Relaxed structures from a DFT study of these cases:
- a 2-atom Mo cluster on monolayer 1T-SnS2
- a single Mo adatom on monolayer 1T-SnS2
- a 3-atom Mo cluster on monolayer 1T-SnS2
- a 4-atom Mo cluster on monolayer 1T-SnS2
- a 5-atom Mo cluster on monolayer 1T-SnS2
- a 6-atom Mo cluster on monolayer 1T-SnS2

They can include metastable forms and reference structures, such as a clean host or a free molecule. Learned potentials proposed many of the starting structures, and made any amorphous part.

A slab (Mo4S32Sn16), relaxed in r2SCAN+rVV10:
52
Lattice="14.6212 0 0 7.3106 12.6623 0 0 0 21.4" pbc="T T F"
S 10.964 1.913 1.478
S 8.966 5.373 1.478
S 12.968 5.377 1.474
S 14.902 1.95 1.887
S 7.037 1.952 1.892
S 10.967 8.765 1.887
S 3.654 2.11 2.136
S 5.419 5.256 2.108
S 16.51 5.255 2.11
S 18.275 8.441 2.117
S 7.295 8.505 2.108
S 14.634 8.505 2.11
S 9.138 11.607 2.136
S 12.793 11.606 2.136
S 16.399 11.562 2.108
S 20.151 11.562 2.107
Sn 12.854 3.134 2.542
Sn 10.968 6.4 2.542
Sn 9.083 3.134 2.551
Sn 7.241 6.372 3.538
Sn 14.689 6.37 3.545
Sn 18.276 12.582 3.538
Sn 3.655 0 3.607
Sn 1.859 3.171 3.597
Sn 5.447 3.171 3.594
Sn 18.275 6.354 3.622
Sn 9.117 9.522 3.595
Sn 12.814 9.521 3.597
Sn 16.468 9.484 3.622
Sn 20.083 9.485 3.621
Sn 7.321 12.631 3.595
Sn 14.608 12.629 3.594
S 10.964 4.22 4.159
S 1.813 1.063 5.061
S 5.499 1.064 5.061
S 3.655 4.226 5.086
S 5.435 7.413 5.081
S 16.497 7.414 5.083
S 7.304 10.548 5.085
S 10.966 10.536 5.062
S 14.626 10.549 5.086
S 18.275 10.497 5.081
S 9.13 0.965 5.154
S 12.805 0.962 5.158
S 7.228 4.259 5.155
S 14.71 4.26 5.164
S 9.062 7.443 5.159
S 12.873 7.444 5.164
Mo 9.284 3.25 5.309
Mo 12.646 3.252 5.301
Mo 10.967 6.161 5.301
Mo 10.987 4.234 6.816

A slab (Mo4S32Sn16), relaxed in r2SCAN+rVV10:
52
Lattice="14.6212 0 0 7.3106 12.6623 0 0 0 21.4" pbc="T T F"
S 7.542 2.303 0.556
S 12.719 11.667 1.597
S 11.141 2.135 1.741
S 16.418 11.575 1.671
S 3.53 2.17 1.822
S 14.652 8.318 1.91
S 14.596 2.085 2.021
S 12.794 5.296 1.98
S 16.491 5.294 2.004
S 9.075 5.447 1.983
Sn 7.274 0.434 2.069
S 5.535 5.401 2.062
S 10.869 8.385 2.101
S 18.368 8.444 2.121
S 9.031 11.51 2.072
S 20.137 11.528 2.119
S 7.281 8.452 2.372
Sn 8.942 3.049 2.508
Sn 3.466 0.083 3.248
Sn 5.377 3.214 3.174
Sn 11.097 0.152 3.313
Sn 12.796 9.264 3.333
Sn 16.401 3.192 3.443
Sn 16.452 9.319 3.381
Sn 12.787 3.219 3.473
Sn 14.623 6.261 3.459
Sn 14.596 0.008 3.58
Sn 10.958 6.214 3.583
Sn 3.663 6.321 3.577
Sn 7.322 6.28 3.774
Sn 9.176 9.493 3.775
Sn 20.043 9.538 3.836
Mo 13.073 11.777 4.266
Mo 16.111 11.836 4.294
Mo 7.341 1.895 4.538
S 1.836 1.104 4.924
S 3.697 4.142 4.878
S 10.973 4.117 4.857
S 12.843 7.339 4.947
S 12.785 1.117 4.954
S 14.658 4.214 4.951
S 16.409 7.338 4.968
S 9.214 7.318 5.149
S 7.659 4.127 5.224
S 5.415 7.317 5.174
S 7.321 10.638 5.177
S 11.034 10.554 5.204
S 18.198 10.589 5.273
S 5.363 1.109 5.576
S 14.584 10.488 5.638
S 9.222 1.014 5.817
Mo 14.547 12.66 6.324

A slab (Mo4S32Sn16), relaxed in PBEsol:
52
Lattice="14.5828 0 0 7.2914 12.629 0 0 0 21.3437" pbc="T T F"
S 7.461 8.322 0.531
S 9.046 4.985 1.395
S 11.141 8.615 1.404
S 13.14 5.045 1.675
S 5.148 5.139 1.851
S 9.062 11.917 1.856
S 7.24 2.025 2.12
S 10.95 2.003 2.085
S 14.612 2.048 2.084
S 16.471 5.265 2.084
Sn 7.143 6.513 2.136
S 14.675 8.458 2.092
Sn 8.864 9.502 2.141
S 12.801 11.657 2.128
S 3.682 2.08 2.186
Sn 11.085 6.224 2.328
S 16.479 11.533 2.277
S 18.455 8.455 2.45
S 20.133 11.361 2.448
Sn 9.081 3.156 3.385
Sn 12.741 9.498 3.397
Sn 12.8 3.12 3.457
Sn 14.636 6.297 3.457
Sn 1.829 3.154 3.568
Sn 14.595 0.049 3.694
Sn 5.469 3.177 3.673
Sn 18.195 6.28 3.694
Sn 10.919 12.617 3.682
Sn 14.59 12.624 3.708
Sn 16.437 9.46 3.773
Sn 18.253 12.608 3.769
S 9.468 7.167 4.027
Sn 5.562 9.421 4.186
S 10.827 4.435 4.759
Mo 7.16 7.071 4.797
S 12.522 7.352 4.783
Mo 8.39 9.194 4.799
S 14.513 4.251 4.964
S 7.498 4.589 5.001
S 10.705 10.151 5.011
S 1.788 1.15 5.127
S 9.099 1.148 5.095
S 12.74 1.181 5.129
S 3.548 4.194 5.124
S 16.287 7.317 5.13
S 14.496 10.492 5.102
S 5.476 1.052 5.163
S 18.22 10.529 5.365
S 5.066 7.102 5.725
S 7.319 11.007 5.712
Mo 9.411 5.888 5.915
Mo 10.545 7.838 5.92

A slab (Mo4S32Sn16), relaxed in rev-vdW-DF2:
52
Lattice="14.7316 0 0 7.3658 12.7579 0 0 0 21.5616" pbc="T T F"
S 7.511 8.421 0.554
S 9.125 5.037 1.409
S 11.249 8.716 1.406
S 13.278 5.091 1.673
S 5.202 5.2 1.866
S 9.146 12.032 1.863
S 11.059 2.027 2.113
S 14.764 2.066 2.102
S 16.641 5.318 2.103
S 14.823 8.545 2.112
S 7.328 2.039 2.153
S 3.721 2.105 2.215
Sn 7.211 6.578 2.156
Sn 8.958 9.603 2.155
S 12.948 11.773 2.151
Sn 11.196 6.296 2.317
S 16.653 11.652 2.309
S 18.623 8.533 2.462
S 20.336 11.501 2.461
Sn 9.176 3.189 3.436
Sn 12.876 9.597 3.433
Sn 12.935 3.15 3.47
Sn 14.788 6.359 3.471
Sn 1.846 3.187 3.602
Sn 14.746 0.051 3.73
Sn 5.523 3.207 3.72
Sn 18.378 6.34 3.732
Sn 11.032 12.751 3.718
Sn 16.604 9.56 3.817
Sn 18.439 12.736 3.82
Sn 14.74 12.753 3.756
S 9.569 7.232 4.068
Sn 5.617 9.514 4.181
Mo 7.242 7.15 4.842
S 12.658 7.438 4.85
Mo 8.479 9.293 4.842
S 10.936 4.452 4.858
S 14.64 4.304 4.997
S 7.581 4.654 5.085
S 10.81 10.245 5.083
S 5.535 1.055 5.226
S 9.194 1.149 5.161
S 1.791 1.172 5.179
S 12.873 1.198 5.174
S 3.562 4.24 5.18
S 16.447 7.392 5.172
S 14.649 10.599 5.159
S 18.427 10.623 5.412
S 5.138 7.162 5.774
S 7.417 11.105 5.778
Mo 9.52 5.952 5.976
Mo 10.654 7.919 5.974

A slab (Mo4S32Sn16), relaxed in PBEsol:
52
Lattice="14.5828 0 0 7.2914 12.629 0 0 0 21.3437" pbc="T T F"
S 10.936 1.891 1.471
S 8.929 5.368 1.47
S 12.947 5.37 1.469
S 6.986 1.929 1.869
S 14.892 1.927 1.866
S 10.937 8.776 1.866
S 3.645 2.105 2.12
S 5.399 5.241 2.095
S 16.474 5.241 2.096
S 18.228 8.419 2.113
S 7.274 8.489 2.095
S 14.598 8.489 2.096
S 16.353 11.527 2.095
S 20.103 11.527 2.095
S 9.113 11.576 2.12
S 12.759 11.576 2.12
Sn 9.035 3.112 2.528
Sn 12.842 3.112 2.524
Sn 10.938 6.409 2.524
Sn 7.226 6.352 3.517
Sn 14.646 6.351 3.519
Sn 18.228 12.554 3.517
Sn 3.645 0 3.603
Sn 1.859 3.161 3.591
Sn 5.43 3.161 3.589
Sn 18.227 6.34 3.627
Sn 9.092 9.501 3.591
Sn 12.781 9.501 3.591
Sn 16.427 9.458 3.627
Sn 20.028 9.459 3.627
Sn 7.306 12.595 3.59
Sn 14.567 12.594 3.589
S 10.937 4.209 4.105
S 9.113 0.975 5.142
S 12.761 0.974 5.145
S 1.809 1.061 5.067
S 5.483 1.061 5.066
S 3.646 4.215 5.093
S 7.224 4.247 5.142
S 14.654 4.248 5.147
S 5.427 7.39 5.089
S 9.047 7.408 5.145
S 12.829 7.41 5.148
S 16.447 7.391 5.09
S 7.286 10.521 5.094
S 10.937 10.508 5.067
S 14.587 10.521 5.093
S 18.228 10.477 5.088
Mo 9.272 3.248 5.278
Mo 12.603 3.249 5.274
Mo 10.938 6.133 5.274
Mo 10.949 4.217 6.791

A slab (Mo4S32Sn16), relaxed in rev-vdW-DF2:
52
Lattice="14.7316 0 0 7.3658 12.7579 0 0 0 21.5616" pbc="T T F"
S 11.048 1.92 1.444
S 9.029 5.418 1.444
S 13.07 5.42 1.442
S 7.05 1.944 1.885
S 15.05 1.943 1.883
S 11.049 8.874 1.883
S 5.448 5.289 2.125
S 16.648 5.288 2.126
S 18.414 8.505 2.145
S 7.35 8.584 2.125
S 14.746 8.584 2.126
S 16.511 11.642 2.125
S 20.317 11.642 2.125
S 3.682 2.125 2.15
S 9.207 11.695 2.151
S 12.889 11.695 2.15
Sn 9.125 3.142 2.511
Sn 12.975 3.142 2.509
Sn 11.05 6.476 2.508
Sn 3.683 0 3.638
Sn 1.879 3.192 3.629
Sn 5.484 3.192 3.628
Sn 7.303 6.415 3.553
Sn 14.793 6.414 3.557
Sn 9.185 9.6 3.629
Sn 12.911 9.6 3.629
Sn 7.382 12.723 3.629
Sn 14.714 12.722 3.628
Sn 18.415 12.686 3.553
Sn 18.414 6.406 3.674
Sn 16.596 9.554 3.674
Sn 20.232 9.555 3.674
S 11.049 4.253 4.111
S 1.83 1.07 5.118
S 5.537 1.071 5.117
S 3.683 4.255 5.149
S 5.482 7.466 5.143
S 16.616 7.467 5.144
S 7.363 10.63 5.149
S 11.049 10.618 5.118
S 14.734 10.631 5.149
S 18.414 10.582 5.143
S 9.201 1.004 5.219
S 12.898 1.001 5.222
S 7.311 4.277 5.219
S 14.791 4.277 5.225
S 9.158 7.48 5.222
S 12.941 7.482 5.225
Mo 9.372 3.285 5.312
Mo 12.726 3.285 5.31
Mo 11.05 6.19 5.31
Mo 11.058 4.258 6.841

A slab (Mo5S32Sn16), relaxed in r2SCAN+rVV10:
53
Lattice="14.6212 0 0 7.3106 12.6623 0 0 0 21.4" pbc="T T F"
S 7.569 2.131 1.371
S 12.908 11.371 1.369
S 3.355 2.285 1.555
S 5.436 5.678 1.86
S 8.768 11.447 1.861
S 9.19 5.316 1.956
S 10.956 8.377 1.956
S 7.235 8.485 2.049
S 11.129 1.989 2.119
S 12.885 5.223 2.111
S 14.808 8.361 2.119
S 14.658 2.067 2.236
S 16.505 5.266 2.236
S 16.565 11.541 2.153
S 18.244 8.507 2.276
S 20.032 11.602 2.276
Sn 5.532 3.266 2.608
Sn 10.907 12.57 2.605
Sn 7.181 0.074 2.717
Sn 9.227 3.13 3.255
Sn 12.869 9.437 3.256
Sn 7.336 6.386 3.413
Sn 9.103 9.447 3.413
Sn 11.03 6.294 3.497
Sn 1.907 3.119 3.632
Sn 12.847 3.154 3.67
Sn 14.659 6.291 3.671
Sn 18.298 6.384 3.678
Sn 20.101 9.499 3.707
Sn 21.897 12.617 3.679
Sn 16.449 9.514 3.799
Sn 18.262 12.653 3.798
S 4.799 1.451 4.486
S 7.466 4.111 4.786
S 11.139 10.473 4.784
S 9.177 7.364 4.925
S 10.959 4.207 4.96
S 12.801 7.399 4.96
S 14.681 4.186 5.119
S 5.582 7.335 5.08
S 7.405 10.492 5.08
S 1.79 1.005 5.166
S 12.807 1.06 5.193
S 8.981 1.213 5.151
S 3.68 4.279 5.166
S 16.451 7.372 5.194
S 14.405 10.608 5.151
S 18.321 10.526 5.265
Mo 6.616 0.4 5.42
Mo 3.896 0.575 6.457
Mo 7.348 2.562 6.504
Mo 5.105 2.669 6.458
Mo 12.42 11.348 6.505

A slab (Mo5S32Sn16, net moment 1.5 μB), relaxed in r2SCAN+rVV10:
53
Lattice="14.6212 0 0 7.3106 12.6623 0 0 0 21.4" pbc="T T F"
S 9.155 4.95 1.501
S 11.087 8.5 1.58
S 7.211 8.55 1.616
S 9.074 11.894 1.817
S 5.355 5.217 1.959
S 12.96 5.172 1.982
S 12.837 11.619 1.952
S 7.291 2.041 2.055
S 10.995 2.034 2.12
S 3.652 2.221 2.05
S 14.604 2.164 2.135
S 14.707 8.401 2.064
S 18.244 8.43 2.135
S 16.476 11.56 2.104
S 20.112 11.595 2.139
S 16.449 5.315 2.193
Sn 7.425 6.299 2.684
Sn 10.905 6.264 2.736
Sn 9.153 9.65 2.768
Sn 12.852 9.484 3.342
Sn 3.689 0.107 3.4
Sn 9.127 3.036 3.53
Sn 14.621 12.617 3.524
Sn 14.593 0.071 3.57
Sn 12.787 3.149 3.627
Sn 5.498 3.156 3.559
Sn 16.445 3.208 3.628
Sn 16.453 9.494 3.616
Sn 20.064 9.482 3.603
Sn 18.269 12.62 3.621
Sn 14.627 6.352 3.68
Sn 18.278 6.356 3.66
S 9.098 7.97 4.742
S 10.887 10.493 4.671
S 7.407 10.512 4.945
S 1.85 1.042 4.995
S 5.474 0.997 4.985
S 9.1 0.96 5.044
S 14.552 10.528 4.983
S 12.799 1.016 5.091
S 7.325 4.047 5.11
S 10.934 4.021 5.14
S 3.696 4.207 5.075
S 14.598 4.213 5.111
S 16.449 7.44 5.13
S 12.752 7.489 5.109
S 18.246 10.552 5.101
S 5.441 7.397 5.189
Mo 7.583 6.378 5.413
Mo 10.593 6.372 5.482
Mo 10.556 8.858 6.373
Mo 8.386 9.007 6.752
Mo 8.997 6.471 7.252

A slab (Mo5S32Sn16, net moment 2 μB), relaxed in r2SCAN+rVV10:
53
Lattice="14.6212 0 0 7.3106 12.6623 0 0 0 21.4" pbc="T T F"
S 9.097 11.792 0.656
S 10.725 2.499 0.905
S 19.976 11.944 0.927
S 14.635 2.784 1.108
S 7.402 8.607 1.469
S 16.103 11.908 1.463
S 18.26 8.739 1.592
S 5.239 5.471 1.72
S 8.992 5.573 1.689
S 16.318 5.863 1.707
S 12.556 5.654 1.935
S 7.029 2.327 1.951
Sn 14.788 0.415 2.068
S 3.462 2.152 2.145
S 10.948 8.576 2.056
S 14.452 8.768 2.056
Sn 10.865 0.505 2.409
S 12.503 11.846 2.425
Sn 20.247 10.019 2.487
Sn 9.132 10.228 2.509
Sn 12.592 3.194 2.719
Sn 16.322 3.678 2.85
Sn 16.476 9.957 2.861
Sn 9.162 3.383 3.033
Sn 7.102 6.49 2.993
Sn 18.228 6.687 3.242
Sn 14.437 6.504 3.388
Sn 5.36 3.444 3.511
Sn 7.215 0.327 3.554
Sn 10.73 6.438 3.632
Sn 12.582 9.577 3.618
Sn 3.519 0.217 4.086
S 14.725 4.304 4.589
S 3.453 4.566 4.656
S 7.208 4.667 4.716
S 5.475 7.617 4.66
S 16.508 7.514 5.002
S 13.022 7.58 5.069
S 8.336 8.687 5.107
S 18.618 11.14 5.125
S 7.074 12.118 5.067
S 5.326 1.528 5.202
Mo 6.128 9.945 5.257
Mo 9.042 10.787 5.342
Mo 16.808 9.729 5.637
S 11.452 10.496 5.601
S 15.052 10.967 5.641
Mo 19.066 10.6 7.299
Mo 7.163 11.438 7.271
S 6.337 9.271 7.529
S 9.372 11.282 7.662
S 17.309 9.321 7.919
S 19.885 12.6 8.061

A slab (Mo5S32Sn16), relaxed in PBEsol:
53
Lattice="14.5828 0 0 7.2914 12.629 0 0 0 21.3437" pbc="T T F"
S 7.507 2.129 1.334
S 12.846 11.378 1.334
S 3.343 2.28 1.572
S 5.415 5.666 1.84
S 8.737 11.421 1.84
S 9.174 5.305 1.921
S 10.929 8.346 1.921
S 7.203 8.47 2.011
S 11.124 1.958 2.101
S 12.861 5.204 2.101
S 14.803 8.33 2.101
S 16.512 11.515 2.145
S 14.635 2.055 2.232
S 16.475 5.241 2.233
S 18.19 8.491 2.273
S 19.97 11.574 2.273
Sn 5.527 3.27 2.601
Sn 10.868 12.522 2.601
Sn 7.154 0.079 2.711
Sn 9.211 3.112 3.204
Sn 12.847 9.411 3.204
Sn 7.326 6.379 3.381
Sn 9.075 9.41 3.381
Sn 11.008 6.274 3.483
Sn 1.898 3.114 3.64
Sn 12.814 3.138 3.67
Sn 14.626 6.277 3.671
Sn 18.253 6.379 3.681
Sn 20.048 9.474 3.709
Sn 21.83 12.576 3.681
Sn 16.411 9.494 3.83
Sn 18.212 12.613 3.83
S 4.777 1.451 4.446
S 7.42 4.08 4.738
S 11.114 10.477 4.738
S 10.914 4.189 4.95
S 9.159 7.341 4.914
S 12.766 7.397 4.95
S 14.643 4.175 5.13
S 5.589 7.308 5.075
S 7.403 10.449 5.075
S 1.817 0.991 5.171
S 12.798 1.065 5.215
S 8.886 1.236 5.164
S 3.696 4.246 5.171
S 16.414 7.328 5.215
S 14.309 10.63 5.164
S 18.315 10.474 5.303
Mo 6.577 0.412 5.397
Mo 3.879 0.582 6.407
Mo 5.081 2.664 6.407
Mo 7.352 2.601 6.469
Mo 12.361 11.276 6.469

A slab (Mo5S32Sn16), relaxed in rev-vdW-DF2:
53
Lattice="14.7316 0 0 7.3658 12.7579 0 0 0 21.5616" pbc="T T F"
S 7.605 2.139 1.322
S 12.998 11.482 1.323
S 3.372 2.306 1.562
S 5.468 5.735 1.845
S 8.816 11.534 1.845
S 9.267 5.357 1.958
S 11.042 8.433 1.958
S 7.272 8.559 2.031
S 11.238 1.992 2.131
S 12.982 5.263 2.135
S 14.943 8.409 2.132
S 16.686 11.629 2.156
S 14.775 2.076 2.25
S 16.638 5.304 2.251
S 18.378 8.583 2.302
S 20.171 11.687 2.302
Sn 5.595 3.3 2.575
Sn 10.988 12.642 2.575
Sn 7.237 0.075 2.712
Sn 9.299 3.14 3.253
Sn 12.979 9.514 3.253
Sn 7.396 6.449 3.399
Sn 9.162 9.508 3.399
Sn 11.121 6.337 3.543
Sn 1.907 3.152 3.658
Sn 12.938 3.172 3.712
Sn 14.77 6.346 3.713
Sn 18.436 6.446 3.707
Sn 22.05 12.706 3.707
Sn 20.248 9.573 3.758
Sn 16.583 9.593 3.874
Sn 18.398 12.737 3.874
S 4.828 1.465 4.459
S 7.52 4.135 4.833
S 11.228 10.557 4.833
S 11.038 4.233 5.015
S 9.242 7.422 4.96
S 12.902 7.462 5.015
S 5.648 7.369 5.117
S 7.491 10.561 5.117
S 1.818 1.018 5.231
S 14.793 4.217 5.174
S 3.71 4.295 5.232
S 12.942 1.075 5.266
S 8.954 1.235 5.26
S 16.588 7.392 5.266
S 14.456 10.765 5.26
Mo 6.626 0.427 5.438
S 18.52 10.57 5.373
Mo 3.904 0.61 6.436
Mo 5.107 2.693 6.436
Mo 7.407 2.62 6.546
Mo 12.484 11.412 6.546

A slab (Mo5S32Sn16, net moment 1.4 μB), relaxed in PBEsol:
53
Lattice="14.5828 0 0 7.2914 12.629 0 0 0 21.3437" pbc="T T F"
S 9.125 4.919 1.494
S 11.057 8.464 1.544
S 7.17 8.527 1.593
S 9.058 11.895 1.774
S 5.324 5.208 1.946
S 12.801 11.597 1.925
S 7.267 2.032 2.029
S 3.638 2.237 2.032
S 12.94 5.159 1.982
S 10.973 2.026 2.1
S 14.569 2.169 2.118
S 14.684 8.368 2.059
S 18.189 8.4 2.133
S 16.434 11.524 2.093
S 20.056 11.555 2.117
S 16.397 5.311 2.202
Sn 10.875 6.241 2.718
Sn 7.395 6.283 2.677
Sn 9.124 9.642 2.712
Sn 12.819 9.463 3.307
Sn 3.678 0.12 3.38
Sn 9.098 3.019 3.498
Sn 14.582 12.581 3.516
Sn 14.559 0.077 3.552
Sn 12.758 3.136 3.622
Sn 5.481 3.15 3.551
Sn 16.4 3.205 3.634
Sn 16.411 9.472 3.626
Sn 20.011 9.456 3.587
Sn 18.222 12.584 3.615
Sn 14.59 6.341 3.714
Sn 18.23 6.338 3.672
S 10.845 10.449 4.644
S 9.094 7.93 4.685
S 7.436 10.441 4.929
S 1.858 1.043 4.995
S 5.46 0.991 4.982
S 9.073 0.958 5.042
S 14.5 10.493 4.983
S 12.762 1.006 5.094
S 10.891 4.012 5.14
S 7.314 4.061 5.1
S 3.687 4.196 5.089
S 14.554 4.189 5.132
S 12.667 7.49 5.133
S 18.206 10.524 5.108
S 5.458 7.378 5.189
S 16.422 7.434 5.16
Mo 7.58 6.366 5.399
Mo 10.577 6.33 5.453
Mo 10.549 8.824 6.312
Mo 8.361 8.96 6.673
Mo 8.996 6.501 7.244

A slab (Mo5S32Sn16, net moment 1.6 μB), relaxed in rev-vdW-DF2:
53
Lattice="14.7316 0 0 7.3658 12.7579 0 0 0 21.5616" pbc="T T F"
S 9.215 4.985 1.473
S 11.193 8.552 1.53
S 7.243 8.609 1.575
S 9.151 12.034 1.777
S 12.936 11.717 1.948
S 13.072 5.201 1.992
S 5.373 5.26 1.96
S 7.339 2.045 2.054
S 11.09 2.039 2.132
S 3.674 2.26 2.055
S 14.841 8.457 2.085
S 16.606 11.644 2.132
S 14.717 2.187 2.151
S 16.565 5.361 2.232
S 18.373 8.487 2.171
S 20.258 11.677 2.158
Sn 7.468 6.35 2.664
Sn 10.987 6.302 2.708
Sn 9.228 9.741 2.675
Sn 12.956 9.562 3.334
Sn 3.714 0.123 3.406
Sn 9.19 3.048 3.533
Sn 14.707 0.076 3.596
Sn 5.535 3.182 3.585
Sn 20.217 9.557 3.65
Sn 14.732 12.71 3.563
Sn 12.888 3.168 3.662
Sn 16.566 3.235 3.674
Sn 14.738 6.401 3.75
Sn 18.415 6.402 3.714
Sn 16.58 9.568 3.675
Sn 18.408 12.713 3.671
S 9.176 8.019 4.697
S 10.964 10.558 4.684
S 1.881 1.047 5.043
S 5.51 0.997 5.03
S 7.496 10.566 5.026
S 14.647 10.598 5.036
S 9.164 0.97 5.101
S 3.722 4.234 5.14
S 12.892 1.022 5.152
S 7.383 4.106 5.169
S 11.015 4.062 5.216
S 14.703 4.226 5.185
S 16.586 7.506 5.216
S 12.778 7.561 5.195
S 18.383 10.634 5.175
S 5.522 7.434 5.271
Mo 7.657 6.422 5.425
Mo 10.67 6.39 5.482
Mo 10.639 8.913 6.348
Mo 8.451 9.039 6.727
Mo 9.093 6.541 7.282

A slab (Mo6S32Sn16, net moment 2 μB), relaxed in r2SCAN+rVV10:
54
Lattice="14.6212 0 0 7.3106 12.6623 0 0 0 21.4" pbc="T T F"
S 7.073 1.867 1.261
S 11.377 2.176 1.418
S 16.471 11.254 1.421
S 9.28 5.877 1.527
S 5.376 5.297 1.77
S 3.498 1.939 2.123
S 12.883 5.306 2.059
S 12.547 11.443 2.071
Sn 9.21 3.345 2.196
S 16.456 5.19 2.193
S 14.54 8.375 2.175
S 18.244 8.38 2.18
S 20.33 11.533 2.221
S 14.716 1.992 2.264
S 10.873 8.586 2.255
S 7.199 8.755 2.335
S 9.146 11.633 2.457
Sn 14.676 12.483 2.595
Sn 18.202 12.655 2.684
Sn 5.509 3.047 3.002
Sn 7.319 6.431 3.06
Sn 12.856 3.147 3.441
Sn 11.01 6.401 3.417
Sn 16.401 9.364 3.548
Sn 3.698 6.267 3.563
Sn 1.855 3.135 3.732
Sn 14.656 6.296 3.671
Sn 12.725 9.458 3.709
Sn 9.078 9.571 3.925
Sn 7.307 12.658 3.921
Sn 11.005 12.655 3.895
Sn 19.983 9.574 4.051
S 9.252 1.543 4.223
S 7.392 4.149 4.347
S 10.914 4.197 4.648
S 3.9 4.097 4.961
S 17.414 11.384 5.015
S 5.879 1.128 5.064
S 14.595 4.21 5.096
S 5.655 6.881 5.134
S 9.085 7.11 5.066
S 12.748 7.278 5.081
S 16.532 7.316 5.115
S 12.652 1.228 5.159
S 14.533 10.291 5.193
Mo 15.3 12.545 5.243
S 1.845 1.143 5.315
S 11.017 10.494 5.322
S 7.449 10.686 5.487
Mo 7.9 2.567 5.992
Mo 10.361 0.997 6.154
Mo 6.307 4.834 6.299
Mo 10.038 3.313 6.654
Mo 8.361 5.391 6.773

A slab (Mo6S32Sn16, net moment 2 μB), relaxed in r2SCAN+rVV10:
54
Lattice="14.6212 0 0 7.3106 12.6623 0 0 0 21.4" pbc="T T F"
S 14.621 1.857 1.507
S 12.518 5.29 1.528
S 16.726 5.287 1.527
S 14.62 8.974 1.769
S 3.866 2.009 2.012
S 10.751 2.013 2.006
S 10.958 8.459 2.005
S 18.285 8.457 2.002
S 5.546 5.199 2.113
S 9.076 5.199 2.114
S 7.311 8.397 2.069
S 9.173 11.547 2.071
S 20.074 11.545 2.068
S 12.796 11.696 2.147
S 16.448 11.698 2.147
S 7.309 2.117 2.243
Sn 14.623 6.543 2.586
Sn 12.811 3.134 2.69
Sn 16.427 3.134 2.693
Sn 3.68 6.325 3.387
Sn 10.942 6.325 3.39
Sn 7.309 12.538 3.444
Sn 5.48 9.446 3.539
Sn 9.14 9.445 3.541
Sn 12.791 9.557 3.487
Sn 16.453 9.559 3.484
Sn 7.311 6.321 3.6
Sn 10.989 12.61 3.647
Sn 7.311 0.019 3.699
Sn 5.501 3.158 3.707
Sn 9.12 3.157 3.707
Sn 18.256 12.612 3.65
S 14.622 4.878 4.691
S 12.77 7.348 4.84
S 16.471 7.348 4.836
S 5.448 7.355 4.99
S 9.171 7.355 4.992
S 10.979 10.443 5.045
S 18.263 10.438 5.044
S 7.31 10.464 5
S 14.622 10.51 5.036
S 1.738 0.827 5.218
S 12.886 0.829 5.223
S 5.473 1.058 5.173
S 9.141 1.059 5.176
S 7.31 4.243 5.151
S 3.66 4.388 5.187
S 10.964 4.388 5.189
Mo 13.16 3.277 5.415
Mo 16.085 3.277 5.42
Mo 13.109 5.44 6.467
Mo 16.131 5.446 6.464
Mo 14.624 1.787 6.739
Mo 14.622 4.041 7.753

A slab (Mo6S32Sn16), relaxed in r2SCAN+rVV10:
54
Lattice="14.6212 0 0 7.3106 12.6623 0 0 0 21.4" pbc="T T F"
S 14.488 2.095 0.174
S 4.474 1.818 0.437
S 16.559 5.507 0.671
S 9.26 11.527 1.148
S 5.689 5.389 1.341
Sn 14.537 0.163 1.594
S 8.013 2.152 1.727
Sn 15.051 3.951 1.749
S 7.493 8.666 1.841
S 12.999 11.28 1.769
Sn 5.755 3.003 2.146
S 11.221 8.338 2.139
Sn 3.872 0.251 2.196
S 12.768 5.217 2.189
S 19.925 11.504 2.194
S 18.398 8.503 2.274
S 9.188 5.388 2.36
S 16.456 11.605 2.405
Sn 3.577 6.002 2.484
S 14.782 8.162 2.507
S 11.306 2.053 2.6
Sn 9.331 9.579 3.126
S 3.028 3.179 3.44
Sn 7.135 6.506 3.546
Sn 12.873 9.606 3.624
S 0.749 1.099 3.748
Sn 9.063 3.194 3.722
Sn 7.213 0.124 3.766
Sn 5.714 9.366 3.811
Sn 16.509 9.484 3.824
Sn 10.793 6.514 3.918
Sn 18.187 12.622 3.955
Sn 12.704 3.456 4.058
Sn 14.585 6.233 4.159
Mo 15.47 3.436 4.473
Mo 2.94 0.98 4.734
S 10.604 11.074 4.694
Mo 4.87 3.216 4.866
Mo 17.411 5.09 5.049
S 7.123 4.025 5.103
S 9.115 7.902 5.06
S 14.559 10.463 5.238
S 9.212 1.198 5.311
S 10.797 4.392 5.347
S 12.712 7.437 5.3
S 18.18 10.554 5.329
S 16.663 7.277 5.448
S 12.789 0.545 6.005
Mo 14.825 1.396 5.963
S 4.819 1.399 6.278
Mo 2.832 2.78 6.572
S 4.313 4.646 6.736
S 15.155 3.61 6.854
S 2.005 0.511 7.018

A slab (Mo6S32Sn16, net moment 0.9 μB), relaxed in PBEsol:
54
Lattice="14.5828 0 0 7.2914 12.629 0 0 0 21.3437" pbc="T T F"
S 7.123 1.845 1.239
S 11.299 2.207 1.331
S 9.308 5.805 1.413
S 16.421 11.193 1.445
S 5.343 5.283 1.681
S 3.454 1.907 2.109
Sn 9.202 3.375 2.147
S 12.852 5.331 2.056
S 18.21 8.343 2.131
S 12.501 11.402 2.107
S 14.671 1.966 2.222
S 16.405 5.158 2.194
S 14.5 8.372 2.212
S 20.294 11.458 2.167
S 10.818 8.563 2.303
S 7.214 8.806 2.312
S 9.161 11.585 2.534
Sn 10.9 0.021 2.65
Sn 14.635 12.419 2.62
Sn 5.484 3.042 2.883
Sn 7.329 6.439 2.912
Sn 12.828 3.16 3.385
Sn 3.701 6.247 3.524
Sn 11.007 6.399 3.468
Sn 16.396 9.342 3.551
Sn 1.834 3.098 3.725
Sn 14.632 6.285 3.697
Sn 12.694 9.445 3.767
Sn 7.284 12.606 3.915
Sn 3.692 0.007 4.024
Sn 9.055 9.534 4.027
Sn 19.924 9.546 4.001
S 9.191 1.576 4.162
S 7.359 4.168 4.198
S 10.791 4.147 4.566
S 3.978 4.057 4.94
S 12.384 1.204 5.021
S 17.378 11.49 4.994
S 14.533 4.176 5.098
S 5.679 6.867 5.088
S 9.028 6.966 5.12
S 12.745 7.257 5.139
S 16.533 7.266 5.125
S 5.987 1.188 5.166
S 14.537 10.307 5.251
Mo 15.263 12.535 5.262
S 1.747 1.166 5.367
S 10.987 10.418 5.423
S 7.369 10.656 5.522
Mo 7.929 2.666 5.859
Mo 10.271 1.085 6.101
Mo 6.199 4.806 6.112
Mo 9.918 3.563 6.607
Mo 8.244 5.403 6.76
